Relaxed surfaces of LaAu7Zn5 (Imm2)

Miller indices refer to the conventional cell with roughly a = 5.4 Å, b = 9.5 Å, c = 9.2 Å. A slab's termination, or an adsorbate's site, needn't be the most stable one. Unless it was free, the lattice is the bulk crystal's, which may come from another functional.

A (010) slab (14 Au, 2 La and 10 Zn atoms), relaxed in RPBE with the first 12 atoms held:
26
Lattice="5.4007 0 0 0 9.3259 0 0 0 23.7382" pbc="T T F"
La 0 0.004 11.102
Au 2.7 2.06 11.102
Au 0 3.193 11.102
Au 0 6.21 11.102
Zn 2.7 7.046 11.102
Au 2.7 4.639 12.636
Au 2.7 9.135 12.987
Zn 1.367 2.213 13.507
Zn 4.034 2.213 13.507
Zn 1.333 6.876 13.513
Zn 4.067 6.876 13.513
Au 0 4.472 14.033
Au 0 9.323 8.082
Au 2.7 4.622 8.262
Au 0 4.629 8.351
Zn 1.332 6.939 8.609
Zn 4.069 6.939 8.609
Zn 1.345 2.308 8.666
Zn 4.056 2.308 8.666
Au 2.7 9.193 9.143
Au 0 9.246 14.313
La 2.7 4.697 15.802
Au 2.7 7.806 15.823
Au 2.7 1.648 15.946
Zn 0 2.085 16.032
Au 0 6.672 15.958

A (010) slab (14 Au, 2 La and 10 Zn atoms), relaxed in RPBE with the first 13 atoms held:
26
Lattice="5.4007 0 0 0 9.3259 0 0 0 23.7382" pbc="T T F"
Au 2.7 1.648 6.542
Zn 0 2.085 6.457
Au 0 6.672 6.531
La 2.7 4.697 6.686
Au 2.7 7.806 6.665
Au 0 9.246 8.175
Au 0 4.472 8.456
Zn 1.367 2.213 8.981
Zn 4.034 2.213 8.981
Zn 1.333 6.876 8.975
Zn 4.067 6.876 8.975
Au 2.7 9.135 9.501
Au 2.7 4.639 9.852
Au 0 3.201 11.317
La 0 0.025 11.354
Au 2.7 2.06 11.397
Au 0 6.227 11.374
Zn 2.7 7.053 11.437
Au 2.7 9.214 13.363
Zn 1.34 2.328 13.804
Zn 4.061 2.328 13.804
Zn 1.328 6.967 13.896
Zn 4.073 6.967 13.896
Au 0 4.65 14.082
Au 2.7 4.645 14.173
Au 0 0.022 14.389

A (010) slab with H added as an adsorbate (14 Au, 1 H, 2 La and 10 Zn atoms), relaxed in RPBE with the first 13 atoms held:
27
Lattice="5.4007 0 0 0 9.3259 0 0 0 23.7382" pbc="T T F"
Au 0 9.323 6.832
Au 2.7 4.622 7.012
Au 0 4.629 7.101
Zn 1.345 2.308 7.416
Zn 4.056 2.308 7.416
Zn 1.332 6.939 7.359
Zn 4.069 6.939 7.359
Au 2.7 9.193 7.893
La 0 0.004 9.852
Au 2.7 2.06 9.852
Au 0 3.193 9.852
Au 0 6.21 9.852
Zn 2.7 7.046 9.852
Au 2.7 4.555 11.429
Au 2.7 9.109 11.67
Zn 1.31 6.809 12.223
Zn 4.09 6.809 12.223
Zn 1.351 2.113 12.282
Zn 4.05 2.113 12.282
Au 0 4.379 12.788
Au 0 9.135 13.184
Au 2.7 7.888 14.413
La 2.7 4.782 14.629
Zn 0 2.07 14.746
Au 0 6.684 14.742
Au 2.7 1.723 14.751
H 0 5.672 16.068

A (010) slab with OH added as an adsorbate (14 Au, 1 H, 2 La, 1 O and 10 Zn atoms), relaxed in RPBE with the first 13 atoms held:
28
Lattice="5.4007 0 0 0 9.3259 0 0 0 23.7382" pbc="T T F"
Au 0 9.323 6.832
Au 2.7 4.622 7.012
Au 0 4.629 7.101
Zn 1.345 2.308 7.416
Zn 4.056 2.308 7.416
Zn 1.332 6.939 7.359
Zn 4.069 6.939 7.359
Au 2.7 9.193 7.893
La 0 0.004 9.852
Au 2.7 2.06 9.852
Au 0 3.193 9.852
Au 0 6.21 9.852
Zn 2.7 7.046 9.852
Au 2.703 4.622 11.476
Au 2.702 9.127 11.702
Zn 1.343 2.308 12.196
Zn 4.063 2.309 12.196
Zn 1.323 6.806 12.247
Zn 4.083 6.806 12.248
Au 0.003 9.322 13.04
Au 0.005 4.441 13.241
Au 2.706 1.543 14.517
Au 2.707 7.849 14.505
Au 0.007 6.94 14.638
Zn 0.005 2.094 14.7
La 2.706 4.718 15.131
O 2.715 4.574 17.225
H 2.733 4.487 18.187

A (010) slab with OH added as an adsorbate (14 Au, 1 H, 2 La, 1 O and 10 Zn atoms), relaxed in RPBE with the first 13 atoms held:
28
Lattice="5.4007 0 0 0 9.3259 0 0 0 23.7382" pbc="T T F"
Au 0 9.323 6.832
Au 2.7 4.622 7.012
Au 0 4.629 7.101
Zn 1.345 2.308 7.416
Zn 4.056 2.308 7.416
Zn 1.332 6.939 7.359
Zn 4.069 6.939 7.359
Au 2.7 9.193 7.893
La 0 0.004 9.852
Au 2.7 2.06 9.852
Au 0 3.193 9.852
Au 0 6.21 9.852
Zn 2.7 7.046 9.852
Au 2.587 4.657 11.418
Au 2.737 9.129 11.694
Zn 1.346 2.302 12.234
Zn 4.066 2.252 12.154
Zn 4.002 6.856 12.224
Zn 1.236 6.911 12.258
Au 5.249 4.492 12.951
Au 0.089 0.05 13.161
Au 2.858 1.418 14.426
Au 5.13 6.899 14.643
Au 2.452 7.737 14.637
Zn 5.394 2.265 14.732
La 2.405 4.604 14.766
O 0.897 3.543 16.228
H 1.147 2.959 16.964

A (010) slab (14 Au, 2 La and 10 Zn atoms), relaxed in RPBE with the first 13 atoms held:
26
Lattice="5.4007 0 0 0 9.3259 0 0 0 23.7382" pbc="T T F"
Au 0 9.323 6.832
Au 2.7 4.622 7.012
Au 0 4.629 7.101
Zn 1.345 2.308 7.416
Zn 4.056 2.308 7.416
Zn 1.332 6.939 7.359
Zn 4.069 6.939 7.359
Au 2.7 9.193 7.893
La 0 0.004 9.852
Au 2.7 2.06 9.852
Au 0 3.193 9.852
Au 0 6.21 9.852
Zn 2.7 7.046 9.852
Au 2.701 4.604 11.466
Au 2.701 9.138 11.731
Zn 1.354 2.223 12.244
Zn 4.048 2.223 12.244
Zn 1.31 6.853 12.217
Zn 4.09 6.853 12.217
Au 0 4.435 12.962
Au 0.001 9.274 13.085
Au 2.7 7.809 14.534
La 2.701 4.733 14.62
Au 2.701 1.683 14.708
Au 0 6.785 14.673
Zn 0.001 2.127 14.767

A (011) slab (14 Au, 2 La and 10 Zn atoms), relaxed in RPBE with the first 13 atoms held:
26
Lattice="5.4007 0 0 2.7004 6.7038 0 0 0 27.9033" pbc="T T F"
La 2.7 0.22 11.08
Zn 4.067 3.485 11.166
Zn 6.734 3.485 11.166
Au 5.401 1.439 12.532
Zn 2.7 5.335 12.721
Au 5.401 4.754 13.322
Au 2.7 2.558 13.383
Zn 1.367 0.245 14.52
Zn 4.034 0.245 14.52
Au 5.401 2.655 15.489
Au 2.7 4.764 15.518
Au 2.7 1.867 16.303
Au 5.401 5.651 16.609
Zn 1.404 0.119 7.948
Zn 3.997 0.119 7.948
Au 2.7 2.433 8.852
Au 5.401 4.616 8.873
Au 5.401 1.731 9.537
Au 2.7 5.375 9.8
Zn 4.035 3.706 17.749
Zn 6.767 3.706 17.749
La 5.401 0.408 17.92
Au 2.7 1.632 19.35
Zn 5.401 5.728 19.657
Au 5.401 2.932 19.905
Au 2.7 4.736 19.884

A (011) slab (14 Au, 2 La and 10 Zn atoms), relaxed in RPBE with the first 17 atoms held:
26
Lattice="5.4007 0 0 2.7004 6.7038 0 0 0 27.9033" pbc="T T F"
Au 5.401 2.932 6.749
Au 2.7 4.736 6.77
Zn 5.401 5.728 6.996
Au 2.7 1.632 7.304
La 5.401 0.408 8.733
Zn 4.035 3.706 8.905
Zn 6.767 3.706 8.905
Au 5.401 5.651 10.044
Au 2.7 1.867 10.35
Au 2.7 4.764 11.135
Au 5.401 2.655 11.164
Zn 1.367 0.245 12.133
Zn 4.034 0.245 12.133
Au 2.7 2.558 13.27
Au 5.401 4.754 13.332
Zn 2.7 5.335 13.932
Au 5.401 1.439 14.122
Zn 4.074 3.493 15.435
Zn 6.728 3.493 15.435
La 2.7 0.232 15.551
Au 2.7 5.367 16.835
Au 5.401 1.749 17.096
Au 2.7 2.451 17.772
Au 5.401 4.622 17.755
Zn 1.405 0.13 18.671
Zn 3.996 0.13 18.671

A (011) slab with H added as an adsorbate (14 Au, 1 H, 2 La and 10 Zn atoms), relaxed in RPBE with the first 17 atoms held:
27
Lattice="5.4007 0 0 2.7004 6.7038 0 0 0 27.9033" pbc="T T F"
Au 5.401 2.932 6.749
Au 2.7 4.736 6.77
Zn 5.401 5.728 6.996
Au 2.7 1.632 7.304
La 5.401 0.408 8.733
Zn 4.035 3.706 8.905
Zn 6.767 3.706 8.905
Au 5.401 5.651 10.044
Au 2.7 1.867 10.35
Au 2.7 4.764 11.135
Au 5.401 2.655 11.164
Zn 1.367 0.245 12.133
Zn 4.034 0.245 12.133
Au 2.7 2.558 13.27
Au 5.401 4.754 13.332
Zn 2.7 5.335 13.932
Au 5.401 1.439 14.122
Zn 4.067 3.493 15.449
Zn 6.728 3.493 15.45
La 2.698 0.229 15.679
Au 2.697 5.399 16.772
Au 5.393 1.704 17.024
Au 5.394 4.622 17.807
Au 2.691 2.412 17.862
Zn 1.347 0.112 18.827
Zn 4.037 0.113 18.827
H 5.391 0.011 19.97

A (011) slab with H added as an adsorbate (14 Au, 1 H, 2 La and 10 Zn atoms), relaxed in RPBE with the first 19 atoms held:
27
Lattice="5.4007 0 0 2.7004 6.7038 0 0 0 27.9033" pbc="T T F"
Zn 1.404 0.119 6.698
Zn 3.997 0.119 6.698
Au 2.7 2.433 7.602
Au 5.401 4.616 7.623
Au 5.401 1.731 8.287
Au 2.7 5.375 8.55
La 2.7 0.22 9.83
Zn 4.067 3.485 9.916
Zn 6.734 3.485 9.916
Au 5.401 1.439 11.282
Zn 2.7 5.335 11.471
Au 2.7 2.558 12.133
Au 5.401 4.754 12.072
Zn 1.367 0.245 13.27
Zn 4.034 0.245 13.27
Au 5.401 2.655 14.239
Au 2.7 4.764 14.268
Au 2.7 1.867 15.053
Au 5.401 5.651 15.359
Zn 6.739 3.664 16.447
Zn 4.032 3.708 16.491
La 5.38 0.389 16.708
Au 2.703 1.465 18.129
Zn 5.214 5.58 18.415
Au 2.584 4.598 18.617
Au 5.549 2.93 18.745
H 4.454 1.558 18.967

A (011) slab with OH added as an adsorbate (14 Au, 1 H, 2 La, 1 O and 10 Zn atoms), relaxed in RPBE with the first 17 atoms held:
28
Lattice="5.4007 0 0 2.7004 6.7038 0 0 0 27.9033" pbc="T T F"
Au 5.401 2.932 6.749
Au 2.7 4.736 6.77
Zn 5.401 5.728 6.996
Au 2.7 1.632 7.304
La 5.401 0.408 8.733
Zn 4.035 3.706 8.905
Zn 6.767 3.706 8.905
Au 5.401 5.651 10.044
Au 2.7 1.867 10.35
Au 2.7 4.764 11.135
Au 5.401 2.655 11.164
Zn 1.367 0.245 12.133
Zn 4.034 0.245 12.133
Au 2.7 2.558 13.27
Au 5.401 4.754 13.332
Zn 2.7 5.335 13.932
Au 5.401 1.439 14.122
Zn 4.074 3.486 15.435
Zn 6.729 3.487 15.435
La 2.701 0.223 15.672
Au 2.702 5.382 16.797
Au 5.403 1.681 17.045
Au 2.702 2.466 17.834
Au 5.403 4.562 17.796
Zn 1.421 0.113 18.754
Zn 3.985 0.108 18.752
O 5.403 0.05 20.188
H 2.703 5.924 20.693

A (001) slab (14 Au, 2 La and 10 Zn atoms), relaxed in RPBE with the first 12 atoms held:
26
Lattice="5.4007 0 0 0 9.6329 0 0 0 23.6871" pbc="T T F"
La 0 0 11.009
Au 0 3.282 11.037
Au 0 6.351 11.037
Au 2.7 1.886 11.204
Au 2.7 7.747 11.204
Au 2.7 4.816 12.483
Zn 2.7 0 13.294
Zn 1.333 2.411 13.463
Zn 4.067 2.411 13.463
Zn 1.333 7.222 13.463
Zn 4.067 7.222 13.463
Au 0 4.816 13.616
Au 0 0 8.043
Au 2.7 4.816 8.35
Zn 1.362 2.429 8.734
Zn 4.039 2.429 8.734
Zn 0 4.816 8.685
Zn 1.362 7.204 8.734
Zn 4.039 7.204 8.734
Au 2.7 0 8.899
Au 0 0 14.075
La 2.7 4.816 15.636
Au 2.7 1.658 15.712
Au 2.7 7.974 15.712
Au 0 2.813 15.865
Au 0 6.82 15.865

A (001) slab (14 Au, 2 La and 10 Zn atoms), relaxed in RPBE with the first 13 atoms held:
26
Lattice="5.4007 0 0 0 9.6329 0 0 0 23.6871" pbc="T T F"
Au 0 2.813 6.572
Au 0 6.82 6.572
Au 2.7 1.658 6.725
Au 2.7 7.974 6.725
La 2.7 4.816 6.802
Au 0 0 8.362
Au 0 4.816 8.821
Zn 1.333 2.411 8.974
Zn 4.067 2.411 8.974
Zn 1.333 7.222 8.974
Zn 4.067 7.222 8.974
Zn 2.7 0 9.144
Au 2.7 4.816 9.954
Au 2.7 1.916 11.245
Au 2.7 7.717 11.245
La 0 0 11.402
Au 0 3.267 11.384
Au 0 6.366 11.384
Au 2.7 0 13.526
Zn 1.359 2.426 13.701
Zn 4.042 2.426 13.701
Zn 0 4.816 13.729
Zn 1.359 7.207 13.701
Zn 4.042 7.207 13.701
Au 2.7 4.816 14.065
Au 0 0 14.375

A (001) slab with H added as an adsorbate (14 Au, 1 H, 2 La and 10 Zn atoms), relaxed in RPBE with the first 13 atoms held:
27
Lattice="5.4007 0 0 0 9.6329 0 0 0 23.6871" pbc="T T F"
Au 0 0 6.793
Au 2.7 4.816 7.1
Zn 0 4.816 7.435
Zn 1.362 2.429 7.484
Zn 4.039 2.429 7.484
Zn 1.362 7.204 7.484
Zn 4.039 7.204 7.484
Au 2.7 0 7.649
La 0 0 9.759
Au 0 3.282 9.787
Au 0 6.351 9.787
Au 2.7 1.886 9.954
Au 2.7 7.747 9.954
Au 2.655 5.012 11.465
Zn 2.702 0.074 11.989
Zn 1.303 2.588 12.106
Zn 4.073 2.594 12.125
Zn 1.287 7.383 12.228
Zn 4.066 7.39 12.239
Au 5.349 4.981 12.456
Au 0.014 0.175 12.913
Au 2.723 1.586 14.255
La 2.594 4.791 14.518
Au 5.371 2.79 14.569
Au 5.358 7.079 14.624
Au 2.658 7.897 14.583
H 0.485 3.605 15.928

A (001) slab with H added as an adsorbate (14 Au, 1 H, 2 La and 10 Zn atoms), relaxed in RPBE with the first 13 atoms held:
27
Lattice="5.4007 0 0 0 9.6329 0 0 0 23.6871" pbc="T T F"
Au 0 0 6.793
Au 2.7 4.816 7.1
Zn 0 4.816 7.435
Zn 1.362 2.429 7.484
Zn 4.039 2.429 7.484
Zn 1.362 7.204 7.484
Zn 4.039 7.204 7.484
Au 2.7 0 7.649
La 0 0 9.759
Au 0 3.282 9.787
Au 0 6.351 9.787
Au 2.7 1.886 9.954
Au 2.7 7.747 9.954
Au 2.7 4.816 11.392
Zn 2.7 0 11.988
Zn 1.347 2.419 12.264
Zn 4.054 2.419 12.264
Au 0 4.816 12.286
Zn 1.347 7.214 12.264
Zn 4.054 7.214 12.264
Au 0 0 12.767
Au 2.7 1.512 14.456
La 2.7 4.816 14.472
Au 2.7 8.12 14.456
Au 0 2.915 14.646
Au 0 6.718 14.646
H 2.7 0 15.487

A (001) slab with H added as an adsorbate (14 Au, 1 H, 2 La and 10 Zn atoms), relaxed in RPBE with the first 13 atoms held:
27
Lattice="5.4007 0 0 0 9.6329 0 0 0 23.6871" pbc="T T F"
Au 0 0 6.793
Au 2.7 4.816 7.1
Zn 0 4.816 7.435
Zn 1.362 2.429 7.484
Zn 4.039 2.429 7.484
Zn 1.362 7.204 7.484
Zn 4.039 7.204 7.484
Au 2.7 0 7.649
La 0 0 9.759
Au 0 3.282 9.787
Au 0 6.351 9.787
Au 2.7 1.886 9.954
Au 2.7 7.747 9.954
Au 2.7 4.803 11.391
Zn 2.7 9.619 12.033
Zn 1.317 7.186 12.146
Zn 4.084 7.186 12.146
Zn 1.294 2.403 12.186
Zn 4.107 2.403 12.186
Au 0 4.789 12.463
Au 0 9.62 12.852
Au 2.7 1.624 14.326
Au 2.7 7.97 14.427
La 2.7 4.829 14.482
Au 0 7.005 14.54
Au 0 3.031 14.733
H 0 2.988 16.351

A (001) slab with OH added as an adsorbate (14 Au, 1 H, 2 La, 1 O and 10 Zn atoms), relaxed in RPBE with the first 13 atoms held:
28
Lattice="5.4007 0 0 0 9.6329 0 0 0 23.6871" pbc="T T F"
Au 0 0 6.793
Au 2.7 4.816 7.1
Zn 0 4.816 7.435
Zn 1.362 2.429 7.484
Zn 4.039 2.429 7.484
Zn 1.362 7.204 7.484
Zn 4.039 7.204 7.484
Au 2.7 0 7.649
La 0 0 9.759
Au 0 3.282 9.787
Au 0 6.351 9.787
Au 2.7 1.886 9.954
Au 2.7 7.747 9.954
Au 2.694 4.808 11.522
Zn 2.702 9.628 12.019
Zn 1.312 2.472 12.145
Zn 4.082 2.473 12.145
Zn 1.313 7.146 12.142
Zn 4.081 7.145 12.142
Au 5.395 4.809 12.753
Au 0.002 9.626 12.866
Au 2.694 1.562 14.378
Au 2.693 8.06 14.374
Au 5.395 2.469 14.54
Au 5.394 7.149 14.537
La 2.694 4.811 14.929
O 2.69 4.812 17.021
H 2.694 4.813 17.988

A (001) slab (14 Au, 2 La and 10 Zn atoms), relaxed in RPBE with the first 13 atoms held:
26
Lattice="5.4007 0 0 0 9.6329 0 0 0 23.6871" pbc="T T F"
Au 0 0 6.793
Au 2.7 4.816 7.1
Zn 0 4.816 7.435
Zn 1.362 2.429 7.484
Zn 4.039 2.429 7.484
Zn 1.362 7.204 7.484
Zn 4.039 7.204 7.484
Au 2.7 0 7.649
La 0 0 9.759
Au 0 3.282 9.787
Au 0 6.351 9.787
Au 2.7 1.886 9.954
Au 2.7 7.747 9.954
Au 2.695 4.814 11.419
Zn 2.702 9.631 12.081
Zn 1.311 2.416 12.159
Zn 4.086 2.415 12.161
Zn 1.312 7.213 12.159
Zn 4.085 7.214 12.16
Au 5.394 4.814 12.504
Au 0.003 9.631 12.864
Au 2.696 1.695 14.45
Au 2.696 7.933 14.45
La 2.695 4.814 14.463
Au 5.396 2.688 14.591
Au 5.396 6.941 14.59

A (010) slab with O added as an adsorbate (28 Au, 4 La, 1 O and 20 Zn atoms), relaxed in RPBE with the first 26 atoms held:
53
Lattice="5.4007 9.3259 0 -5.4007 9.3259 0 0 0 23.7382" pbc="T T F"
Au 0 9.323 6.832
Au 0 18.649 6.832
Au -2.7 13.948 7.012
Au 2.7 13.948 7.012
Au 0 4.629 7.101
Au 0 13.955 7.101
Zn -1.332 6.939 7.359
Zn 1.332 6.939 7.359
Zn -4.056 11.633 7.416
Zn -1.345 11.633 7.416
Zn 1.345 11.633 7.416
Zn 4.056 11.633 7.416
Zn -1.332 16.265 7.359
Zn 1.332 16.265 7.359
Au -2.7 9.193 7.893
Au 2.7 9.193 7.893
La 0 0.004 9.852
Au 0 3.193 9.852
Au 0 6.21 9.852
Zn -2.7 7.046 9.852
Zn 2.7 7.046 9.852
La 0 9.33 9.852
Au -2.7 11.386 9.852
Au 2.7 11.386 9.852
Au 0 12.519 9.852
Au 0 15.536 9.852
Au 2.499 14.031 11.585
Au 2.696 9.15 11.718
Au -2.703 9.155 11.717
Au -2.575 14.019 11.656
Zn -4.066 11.59 12.211
Zn 4.024 11.577 12.225
Zn -1.36 11.702 12.233
Zn 1.319 11.717 12.231
Zn -1.349 6.97 12.341
Zn 1.318 6.966 12.341
Au -0.048 4.603 12.391
Zn -1.326 16.228 12.363
Zn 1.294 16.238 12.364
Au -0.002 9.438 12.999
Au -0.001 18.644 13.051
Au -0.032 13.788 13.459
Au -2.751 10.77 14.545
Au 2.637 10.769 14.539
Au -0.03 7.205 14.828
Au -2.743 7.573 14.775
Au 2.687 7.552 14.786
Zn -0.06 11.47 14.8
Au -0.027 16.291 14.782
La -2.03 4.508 14.855
La 1.919 4.498 14.875
Zn -0.066 1.779 14.983
O -0.06 3.809 15.654

A (010) slab with O2H added as an adsorbate (28 Au, 1 H, 4 La, 2 O and 20 Zn atoms), relaxed in RPBE with the first 26 atoms held:
55
Lattice="5.4007 9.3259 0 -5.4007 9.3259 0 0 0 23.7382" pbc="T T F"
Au 0 9.323 6.832
Au 0 18.649 6.832
Au -2.7 13.948 7.012
Au 2.7 13.948 7.012
Au 0 4.629 7.101
Au 0 13.955 7.101
Zn -1.332 6.939 7.359
Zn 1.332 6.939 7.359
Zn -4.056 11.633 7.416
Zn -1.345 11.633 7.416
Zn 1.345 11.633 7.416
Zn 4.056 11.633 7.416
Zn -1.332 16.265 7.359
Zn 1.332 16.265 7.359
Au -2.7 9.193 7.893
Au 2.7 9.193 7.893
La 0 0.004 9.852
Au 0 3.193 9.852
Au 0 6.21 9.852
Zn -2.7 7.046 9.852
Zn 2.7 7.046 9.852
La 0 9.33 9.852
Au -2.7 11.386 9.852
Au 2.7 11.386 9.852
Au 0 12.519 9.852
Au 0 15.536 9.852
Au -2.597 4.617 11.59
Au -2.699 9.124 11.706
Au 2.687 9.149 11.743
Au -2.696 13.959 11.677
Zn -4.059 11.63 12.175
Zn -1.342 11.591 12.216
Zn 1.373 11.569 12.235
Zn 4.067 11.622 12.225
Zn -1.295 16.218 12.248
Zn 1.359 16.183 12.215
Zn -1.274 6.875 12.277
Zn 1.342 6.871 12.283
Au -0.011 0.025 13.036
Au 0.054 13.794 12.97
Au -0.012 9.329 13.112
Au 0.089 4.434 13.262
Au -2.783 10.721 14.469
Au 2.792 7.786 14.615
Au 0.117 16.237 14.631
La -2.688 4.707 14.695
Au 0.097 6.874 14.728
Au -2.593 7.778 14.67
Au 2.672 10.967 14.722
Zn -0.026 2.122 14.785
Zn -0.012 11.5 14.758
La -2.453 13.982 14.944
O -0.75 13.018 16.211
H -2.176 11.807 16.85
O -1.958 12.737 17.115

A (010) slab with O2H added as an adsorbate (28 Au, 1 H, 4 La, 2 O and 20 Zn atoms), relaxed in RPBE with the first 26 atoms held:
55
Lattice="5.4007 9.3259 0 -5.4007 9.3259 0 0 0 23.7382" pbc="T T F"
Au 0 9.323 6.832
Au 0 18.649 6.832
Au -2.7 13.948 7.012
Au 2.7 13.948 7.012
Au 0 4.629 7.101
Au 0 13.955 7.101
Zn -1.332 6.939 7.359
Zn 1.332 6.939 7.359
Zn -4.056 11.633 7.416
Zn -1.345 11.633 7.416
Zn 1.345 11.633 7.416
Zn 4.056 11.633 7.416
Zn -1.332 16.265 7.359
Zn 1.332 16.265 7.359
Au -2.7 9.193 7.893
Au 2.7 9.193 7.893
La 0 0.004 9.852
Au 0 3.193 9.852
Au 0 6.21 9.852
Zn -2.7 7.046 9.852
Zn 2.7 7.046 9.852
La 0 9.33 9.852
Au -2.7 11.386 9.852
Au 2.7 11.386 9.852
Au 0 12.519 9.852
Au 0 15.536 9.852
Au 2.448 14.068 11.522
Au 2.672 9.141 11.696
Au -2.727 9.157 11.714
Zn 1.308 2.287 12.242
Zn 3.997 11.58 12.224
Zn -1.377 11.684 12.196
Zn 1.29 11.736 12.218
Au 2.674 4.652 12.254
Zn -1.361 16.23 12.337
Au -0.166 4.619 12.37
Zn -1.364 7 12.379
Zn 1.258 16.263 12.377
Zn 1.292 6.961 12.452
Au -0.025 9.438 12.997
Au 5.383 9.341 13.071
Au -0.036 13.821 13.399
Au 2.587 10.709 14.462
Au -2.797 10.808 14.553
Au -2.78 7.559 14.782
Au 2.64 7.714 14.771
Zn -0.117 11.504 14.758
Au -0.089 16.339 14.773
Zn -0.105 1.87 14.921
La -2.157 4.492 14.865
Au -0.066 7.249 14.892
La 1.923 4.555 15.552
O -0.278 3.752 15.698
O -2.731 13.874 17.529
H -2.426 13.885 18.446

A (010) slab with O2H added as an adsorbate (28 Au, 1 H, 4 La, 2 O and 20 Zn atoms), relaxed in RPBE with the first 26 atoms held:
55
Lattice="5.4007 9.3259 0 -5.4007 9.3259 0 0 0 23.7382" pbc="T T F"
Au 0 9.323 6.832
Au 0 18.649 6.832
Au -2.7 13.948 7.012
Au 2.7 13.948 7.012
Au 0 4.629 7.101
Au 0 13.955 7.101
Zn -1.332 6.939 7.359
Zn 1.332 6.939 7.359
Zn -4.056 11.633 7.416
Zn -1.345 11.633 7.416
Zn 1.345 11.633 7.416
Zn 4.056 11.633 7.416
Zn -1.332 16.265 7.359
Zn 1.332 16.265 7.359
Au -2.7 9.193 7.893
Au 2.7 9.193 7.893
La 0 0.004 9.852
Au 0 3.193 9.852
Au 0 6.21 9.852
Zn -2.7 7.046 9.852
Zn 2.7 7.046 9.852
La 0 9.33 9.852
Au -2.7 11.386 9.852
Au 2.7 11.386 9.852
Au 0 12.519 9.852
Au 0 15.536 9.852
Au 2.693 13.933 11.606
Au -2.701 9.124 11.734
Au 2.699 9.14 11.728
Au -2.713 13.915 11.699
Zn -1.314 6.845 12.231
Zn -4.061 11.579 12.218
Zn -1.352 11.583 12.215
Zn 1.341 11.615 12.223
Zn 4.047 11.607 12.222
Zn 1.3 16.171 12.236
Zn 1.321 6.84 12.263
Zn -1.334 16.162 12.261
Au 0.009 9.321 13.042
Au 5.388 9.312 13.044
Au 0.036 4.428 13.199
Au -0.059 13.753 13.206
Au -2.723 7.81 14.614
Au 2.683 7.87 14.555
Au -2.712 10.872 14.606
La -2.712 4.712 14.699
Au -0.032 6.897 14.661
Au 2.682 10.957 14.715
Au -0.011 16.21 14.674
Zn -0.016 2.1 14.762
Zn -0.02 11.431 14.769
La 2.659 4.725 15.163
O 1.973 4.672 17.291
O -2.025 14.432 17.532
H 3.25 6.03 17.83

A (010) slab (28 Au, 4 La and 20 Zn atoms), relaxed in RPBE with the first 26 atoms held:
52
Lattice="5.4007 9.3259 0 -5.4007 9.3259 0 0 0 23.7382" pbc="T T F"
Au 0 9.323 6.832
Au 0 18.649 6.832
Au -2.7 13.948 7.012
Au 2.7 13.948 7.012
Au 0 4.629 7.101
Au 0 13.955 7.101
Zn -1.332 6.939 7.359
Zn 1.332 6.939 7.359
Zn -4.056 11.633 7.416
Zn -1.345 11.633 7.416
Zn 1.345 11.633 7.416
Zn 4.056 11.633 7.416
Zn -1.332 16.265 7.359
Zn 1.332 16.265 7.359
Au -2.7 9.193 7.893
Au 2.7 9.193 7.893
La 0 0.004 9.852
Au 0 3.193 9.852
Au 0 6.21 9.852
Zn -2.7 7.046 9.852
Zn 2.7 7.046 9.852
La 0 9.33 9.852
Au -2.7 11.386 9.852
Au 2.7 11.386 9.852
Au 0 12.519 9.852
Au 0 15.536 9.852
Au -2.707 13.929 11.628
Au 2.688 13.932 11.6
Au -2.702 9.139 11.742
Au 2.699 9.145 11.745
Zn -1.315 6.86 12.242
Zn 1.309 6.869 12.248
Zn -4.054 11.568 12.236
Zn -1.357 11.567 12.237
Zn 1.35 11.576 12.242
Zn 4.039 11.575 12.243
Zn -1.319 16.192 12.247
Zn 1.304 16.188 12.245
Au -0.007 4.436 13.071
Au -0.003 9.29 13.055
Au -0.014 13.759 13.081
Au -0.002 18.617 13.056
Au -2.714 7.826 14.583
Au 2.689 7.839 14.603
La -2.708 4.742 14.698
La 2.685 4.745 14.717
Au -0.012 6.8 14.726
Au -2.71 11.016 14.74
Au -0.014 16.126 14.724
Zn -0.009 2.131 14.785
Au 2.69 11.007 14.75
Zn -0.011 11.454 14.784

A (011) slab (14 Au, 2 La and 10 Zn atoms), relaxed in RPBE with the first 13 atoms held:
26
Lattice="5.4007 0 0 2.7004 6.7038 0 0 0 27.9033" pbc="T T F"
Zn 1.404 0.132 6.732
Zn 3.996 0.132 6.732
Au 2.7 2.453 7.634
Au 5.401 4.624 7.647
Au 5.401 1.752 8.303
Au 2.7 5.367 8.568
La 2.7 0.231 9.851
Zn 4.074 3.493 9.969
Zn 6.727 3.493 9.969
Au 5.401 1.439 11.282
Zn 2.7 5.335 11.471
Au 2.7 2.558 12.133
Au 5.401 4.754 12.072
Zn 1.37 0.249 13.27
Zn 4.03 0.249 13.27
Au 5.401 2.592 14.243
Au 2.7 4.794 14.24
Au 2.7 1.869 15.054
Au 5.401 5.753 15.397
Zn 4.041 3.745 16.447
Zn 6.761 3.745 16.447
La 5.401 0.438 16.706
Au 2.7 1.676 18.116
Zn 5.401 5.768 18.414
Au 5.401 2.989 18.63
Au 2.7 4.724 18.616

A (011) slab (14 Au, 2 La and 10 Zn atoms), relaxed in RPBE with the first 13 atoms held:
26
Lattice="5.4007 0 0 2.7004 6.7038 0 0 0 27.9033" pbc="T T F"
Au 5.401 2.931 6.75
Au 2.7 4.737 6.77
Zn 5.401 5.73 7.012
Au 2.7 1.637 7.302
La 5.401 0.41 8.732
Zn 4.035 3.706 8.905
Zn 6.767 3.706 8.905
Au 5.401 5.651 10.044
Au 2.7 1.867 10.35
Au 2.7 4.764 11.135
Au 5.401 2.655 11.164
Zn 1.367 0.245 12.133
Zn 4.034 0.245 12.133
Au 2.7 2.524 13.267
Au 5.401 4.76 13.342
Zn 2.7 5.329 13.914
Au 5.401 1.378 14.16
Zn 4.074 3.475 15.421
Zn 6.728 3.475 15.421
La 2.7 0.209 15.571
Au 2.7 5.335 16.847
Au 5.401 1.746 17.11
Au 2.7 2.438 17.777
Au 5.401 4.604 17.769
Zn 1.401 0.115 18.677
Zn 4 0.115 18.677
